Relaxed structures: TiMnGaC

In TiMnGaC, one C atom in 8 was replaced by B, N or Si. All runs used one cell of 32 atoms, in which the atoms and the lattice relaxed.

TiMnGaC (P-6m2), spin-polarized, relaxed in r2SCAN:
{"group": "P-6m2", "cell": {"a": 2.991, "c": 12.739}, "sites": [["C", "2h", "1/3", "2/3", 0.2344], ["Ga", "1b", 0, 0, 0.5], ["Ga", "1e", "2/3", "1/3", 0], ["Mn", "2g", 0, 0, 0.1582], ["Ti", "2i", "2/3", "1/3", 0.3298]]}

TiMnGaC (P-6m2), spin-polarized, relaxed in r2SCAN+rVV10:
{"group": "P-6m2", "cell": {"a": 2.979, "c": 12.709}, "sites": [["C", "2i", "2/3", "1/3", 0.234], ["Ga", "1b", 0, 0, 0.5], ["Ga", "1c", "1/3", "2/3", 0], ["Mn", "2g", 0, 0, 0.158], ["Ti", "2h", "1/3", "2/3", 0.3301]]}

TiMnGaC (P-6m2), spin-polarized, relaxed in HSE06 (doubtful):
{"group": "P-6m2", "cell": {"a": 3.075, "c": 13.014}, "sites": [["C", "2h", "1/3", "2/3", 0.2507], ["Ga", "1b", 0, 0, 0.5], ["Ga", "1e", "2/3", "1/3", 0], ["Mn", "2g", 0, 0, 0.1579], ["Ti", "2i", "2/3", "1/3", 0.3285]]}

B substituting for C in TiMnGaC (P-6m2), 1 in 8, spin-polarized, relaxed in r2SCAN:
{"group": "P3m1", "cell": {"a": 5.993, "c": 12.775}, "sites": [["B", "1a", 0, 0, 0.2291], ["C", "1a", 0, 0, 0.7649], ["C", "3d", 0.0003, 0.5002, 0.7654], ["C", "3d", 0.5002, 0.0004, 0.234], ["Ga", "1b", "1/3", "2/3", 0.5017], ["Ga", "1c", "2/3", "1/3", 0.9981], ["Ga", "3d", 0.1668, 0.3335, 0.0002], ["Ga", "3d", 0.3345, 0.1673, 0.5007], ["Mn", "1b", "1/3", "2/3", 0.1589], ["Mn", "1b", "1/3", "2/3", 0.8415], ["Mn", "3d", 0.3331, 0.1666, 0.8419], ["Mn", "3d", 0.3437, 0.1718, 0.157], ["Ti", "1c", "2/3", "1/3", 0.3303], ["Ti", "1c", "2/3", "1/3", 0.6711], ["Ti", "3d", 0.1665, 0.3331, 0.6707], ["Ti", "3d", 0.1683, 0.3366, 0.3315]]}

B substituting for C in TiMnGaC (P-6m2), 1 in 8, spin-polarized, relaxed in PBEsol:
{"group": "P3m1", "cell": {"a": 5.906, "c": 12.599}, "sites": [["B", "1a", 0, 0, 0.2265], ["C", "1a", 0, 0, 0.7699], ["C", "3d", 0.5, 0, 0.7699], ["C", "3d", 0.5002, 0.0004, 0.2308], ["Ga", "1b", "1/3", "2/3", 0.5018], ["Ga", "1c", "2/3", "1/3", 0.9983], ["Ga", "3d", 0.1675, 0.335, 0.0002], ["Ga", "3d", 0.3339, 0.1669, 0.5007], ["Mn", "1b", "1/3", "2/3", 0.159], ["Mn", "1b", "1/3", "2/3", 0.8409], ["Mn", "3d", 0.3329, 0.1665, 0.8415], ["Mn", "3d", 0.3449, 0.1725, 0.1556], ["Ti", "1c", "2/3", "1/3", 0.3265], ["Ti", "1c", "2/3", "1/3", 0.6746], ["Ti", "3d", 0.1666, 0.3332, 0.6743], ["Ti", "3d", 0.1682, 0.3365, 0.3278]]}

B substituting for C in TiMnGaC (P-6m2), 1 in 8, spin-polarized, relaxed in r2SCAN+rVV10:
{"group": "P3m1", "cell": {"a": 5.972, "c": 12.749}, "sites": [["B", "1a", 0, 0, 0.2291], ["C", "1a", 0, 0, 0.7654], ["C", "3d", 0.0003, 0.5002, 0.7658], ["C", "3d", 0.5002, 0.0004, 0.2338], ["Ga", "1b", "1/3", "2/3", 0.5018], ["Ga", "1c", "2/3", "1/3", 0.998], ["Ga", "3d", 0.1668, 0.3335, 0.0001], ["Ga", "3d", 0.3345, 0.1673, 0.5008], ["Mn", "1b", "1/3", "2/3", 0.1584], ["Mn", "1b", "1/3", "2/3", 0.8416], ["Mn", "3d", 0.3332, 0.1666, 0.8419], ["Mn", "3d", 0.3434, 0.1717, 0.1565], ["Ti", "1c", "2/3", "1/3", 0.3307], ["Ti", "1c", "2/3", "1/3", 0.6707], ["Ti", "3d", 0.1665, 0.3331, 0.6704], ["Ti", "3d", 0.1683, 0.3365, 0.332]]}

B substituting for C in TiMnGaC (P-6m2), 1 in 8, spin-polarized, relaxed in HSE06 (doubtful):
{"group": "P3m1", "cell": {"a": 6.142, "c": 13.032}, "sites": [["B", "1a", 0, 0, 0.2343], ["C", "1a", 0, 0, 0.7494], ["C", "3d", 0.5, 0.0001, 0.7488], ["C", "3d", 0.5013, 0.0026, 0.2495], ["Ga", "1b", "1/3", "2/3", 0.5014], ["Ga", "1c", "2/3", "1/3", 0], ["Ga", "3d", 0.1641, 0.3281, 0.0011], ["Ga", "3d", 0.33, 0.165, 0.4997], ["Mn", "1b", "1/3", "2/3", 0.1575], ["Mn", "1b", "1/3", "2/3", 0.8429], ["Mn", "3d", 0.3332, 0.1666, 0.8427], ["Mn", "3d", 0.3433, 0.1716, 0.1597], ["Ti", "1c", "2/3", "1/3", 0.33], ["Ti", "1c", "2/3", "1/3", 0.6714], ["Ti", "3d", 0.1665, 0.333, 0.6718], ["Ti", "3d", 0.1709, 0.3418, 0.3312]]}

N substituting for C in TiMnGaC (P-6m2), 1 in 8, spin-polarized, relaxed in r2SCAN:
{"group": "P3m1", "cell": {"a": 6.045, "c": 12.732}, "sites": [["C", "1a", 0, 0, 0.7636], ["C", "3d", 0.0011, 0.5006, 0.241], ["C", "3d", 0.5005, 0.0009, 0.7628], ["Ga", "1b", "1/3", "2/3", 0.4999], ["Ga", "1c", "2/3", "1/3", 0.9986], ["Ga", "3d", 0.167, 0.3339, 0.999], ["Ga", "3d", 0.3345, 0.1673, 0.5001], ["Mn", "1b", "1/3", "2/3", 0.1577], ["Mn", "1b", "1/3", "2/3", 0.8413], ["Mn", "3d", 0.3327, 0.1664, 0.1551], ["Mn", "3d", 0.3337, 0.1669, 0.8401], ["N", "1a", 0, 0, 0.25], ["Ti", "1c", "2/3", "1/3", 0.3284], ["Ti", "1c", "2/3", "1/3", 0.6701], ["Ti", "3d", 0.1659, 0.3318, 0.3279], ["Ti", "3d", 0.1668, 0.3335, 0.6708]]}

N substituting for C in TiMnGaC (P-6m2), 1 in 8, spin-polarized, relaxed in PBEsol:
{"group": "P3m1", "cell": {"a": 5.894, "c": 12.539}, "sites": [["C", "1a", 0, 0, 0.7696], ["C", "3d", 0.0001, 0.5001, 0.23], ["C", "3d", 0.5, 0.0001, 0.7697], ["Ga", "1b", "1/3", "2/3", 0.4987], ["Ga", "1c", "2/3", "1/3", 0.0013], ["Ga", "3d", 0.1662, 0.3323, 0.0001], ["Ga", "3d", 0.3321, 0.1661, 0.4996], ["Mn", "1b", "1/3", "2/3", 0.1581], ["Mn", "1b", "1/3", "2/3", 0.8422], ["Mn", "3d", 0.3308, 0.1654, 0.1599], ["Mn", "3d", 0.3332, 0.1666, 0.8416], ["N", "1a", 0, 0, 0.2321], ["Ti", "1c", "2/3", "1/3", 0.3267], ["Ti", "1c", "2/3", "1/3", 0.6731], ["Ti", "3d", 0.1661, 0.3322, 0.3252], ["Ti", "3d", 0.1668, 0.3335, 0.6734]]}

N substituting for C in TiMnGaC (P-6m2), 1 in 8, spin-polarized, relaxed in r2SCAN+rVV10:
{"group": "P3m1", "cell": {"a": 6.013, "c": 12.691}, "sites": [["C", "1a", 0, 0, 0.765], ["C", "3d", 0.0016, 0.5008, 0.2395], ["C", "3d", 0.5003, 0.0007, 0.7641], ["Ga", "1b", "1/3", "2/3", 0.4996], ["Ga", "1c", "2/3", "1/3", 0.999], ["Ga", "3d", 0.1671, 0.3343, 0.9992], ["Ga", "3d", 0.3345, 0.1672, 0.4999], ["Mn", "1b", "1/3", "2/3", 0.158], ["Mn", "1b", "1/3", "2/3", 0.8414], ["Mn", "3d", 0.3323, 0.1662, 0.1549], ["Mn", "3d", 0.3338, 0.1669, 0.8405], ["N", "1a", 0, 0, 0.2492], ["Ti", "1c", "2/3", "1/3", 0.3286], ["Ti", "1c", "2/3", "1/3", 0.6696], ["Ti", "3d", 0.1657, 0.3314, 0.3282], ["Ti", "3d", 0.1667, 0.3334, 0.6702]]}

N substituting for C in TiMnGaC (P-6m2), 1 in 8, spin-polarized, relaxed in HSE06 (doubtful):
{"group": "P3m1", "cell": {"a": 6.132, "c": 13.033}, "sites": [["C", "1a", 0, 0, 0.7491], ["C", "3d", 0.0001, 0.5001, 0.2504], ["C", "3d", 0.5, 0.0001, 0.7497], ["Ga", "1b", "1/3", "2/3", 0.4996], ["Ga", "1c", "2/3", "1/3", 0.9981], ["Ga", "3d", 0.1676, 0.3352, 0.9997], ["Ga", "3d", 0.3333, 0.1666, 0.4998], ["Mn", "1b", "1/3", "2/3", 0.159], ["Mn", "1b", "1/3", "2/3", 0.8422], ["Mn", "3d", 0.3331, 0.1665, 0.8417], ["Mn", "3d", 0.3344, 0.1672, 0.1569], ["N", "1a", 0, 0, 0.2567], ["Ti", "1c", "2/3", "1/3", 0.3288], ["Ti", "1c", "2/3", "1/3", 0.6713], ["Ti", "3d", 0.1661, 0.3322, 0.3285], ["Ti", "3d", 0.1669, 0.3338, 0.6717]]}

Si substituting for C in TiMnGaC (P-6m2), 1 in 8, spin-polarized, relaxed in r2SCAN (doubtful):
{"group": "P3m1", "cell": {"a": 6.153, "c": 12.605}, "sites": [["C", "1a", 0, 0, 0.7616], ["C", "3d", 0.5007, 0.0014, 0.2392], ["C", "3d", 0.5009, 0.0017, 0.7607], ["Ga", "1b", "1/3", "2/3", 0.5009], ["Ga", "1c", "2/3", "1/3", 0.9925], ["Ga", "3d", 0.1655, 0.3309, 0.0059], ["Ga", "3d", 0.3227, 0.1614, 0.502], ["Mn", "1b", "1/3", "2/3", 0.162], ["Mn", "1b", "1/3", "2/3", 0.8469], ["Mn", "3d", 0.3313, 0.1656, 0.8441], ["Mn", "3d", 0.4014, 0.2007, 0.1573], ["Si", "1a", 0, 0, 0.1887], ["Ti", "1c", "2/3", "1/3", 0.3385], ["Ti", "1c", "2/3", "1/3", 0.6723], ["Ti", "3d", 0.1671, 0.3342, 0.6743], ["Ti", "3d", 0.168, 0.3359, 0.3286]]}

Si substituting for C in TiMnGaC (P-6m2), 1 in 8, spin-polarized, relaxed in PBEsol:
{"group": "P3m1", "cell": {"a": 6.038, "c": 12.428}, "sites": [["C", "1a", 0, 0, 0.7705], ["C", "3d", 0, 0.5, 0.772], ["C", "3d", 0.0028, 0.5014, 0.2366], ["Ga", "1b", "1/3", "2/3", 0.5021], ["Ga", "1c", "2/3", "1/3", 0.989], ["Ga", "3d", 0.1655, 0.331, 0.0036], ["Ga", "3d", 0.3283, 0.1641, 0.5034], ["Mn", "1b", "1/3", "2/3", 0.1604], ["Mn", "1b", "1/3", "2/3", 0.842], ["Mn", "3d", 0.3305, 0.1652, 0.8411], ["Mn", "3d", 0.4047, 0.2023, 0.1533], ["Si", "1a", 0, 0, 0.1801], ["Ti", "1c", "2/3", "1/3", 0.334], ["Ti", "1c", "2/3", "1/3", 0.6773], ["Ti", "3d", 0.1659, 0.3318, 0.3276], ["Ti", "3d", 0.1669, 0.3338, 0.6772]]}

Si substituting for C in TiMnGaC (P-6m2), 1 in 8, spin-polarized, relaxed in r2SCAN+rVV10:
{"group": "P3m1", "cell": {"a": 6.13, "c": 12.559}, "sites": [["C", "1a", 0, 0, 0.7624], ["C", "3d", 0.5005, 0.001, 0.239], ["C", "3d", 0.5009, 0.0019, 0.7621], ["Ga", "1b", "1/3", "2/3", 0.5008], ["Ga", "1c", "2/3", "1/3", 0.9919], ["Ga", "3d", 0.1656, 0.3312, 0.006], ["Ga", "3d", 0.3233, 0.1617, 0.5021], ["Mn", "1b", "1/3", "2/3", 0.162], ["Mn", "1b", "1/3", "2/3", 0.847], ["Mn", "3d", 0.3307, 0.1654, 0.844], ["Mn", "3d", 0.4015, 0.2007, 0.1565], ["Si", "1a", 0, 0, 0.1882], ["Ti", "1c", "2/3", "1/3", 0.3386], ["Ti", "1c", "2/3", "1/3", 0.6719], ["Ti", "3d", 0.1673, 0.3346, 0.6738], ["Ti", "3d", 0.1677, 0.3354, 0.3289]]}

Si substituting for C in TiMnGaC (P-6m2), 1 in 8, spin-polarized, relaxed in HSE06 (doubtful):
{"group": "P3m1", "cell": {"a": 6.242, "c": 12.957}, "sites": [["C", "1a", 0, 0, 0.7491], ["C", "3d", 0.5001, 0.0001, 0.749], ["C", "3d", 0.5015, 0.0031, 0.2527], ["Ga", "1b", "1/3", "2/3", 0.5047], ["Ga", "1c", "2/3", "1/3", 0.9915], ["Ga", "3d", 0.163, 0.326, 0.002], ["Ga", "3d", 0.3261, 0.1631, 0.5014], ["Mn", "1b", "1/3", "2/3", 0.1578], ["Mn", "1b", "1/3", "2/3", 0.8435], ["Mn", "3d", 0.3303, 0.1651, 0.8426], ["Mn", "3d", 0.3834, 0.1917, 0.1553], ["Si", "1a", 0, 0, 0.2164], ["Ti", "1c", "2/3", "1/3", 0.3342], ["Ti", "1c", "2/3", "1/3", 0.6728], ["Ti", "3d", 0.1665, 0.3331, 0.6727], ["Ti", "3d", 0.1754, 0.3509, 0.3344]]}
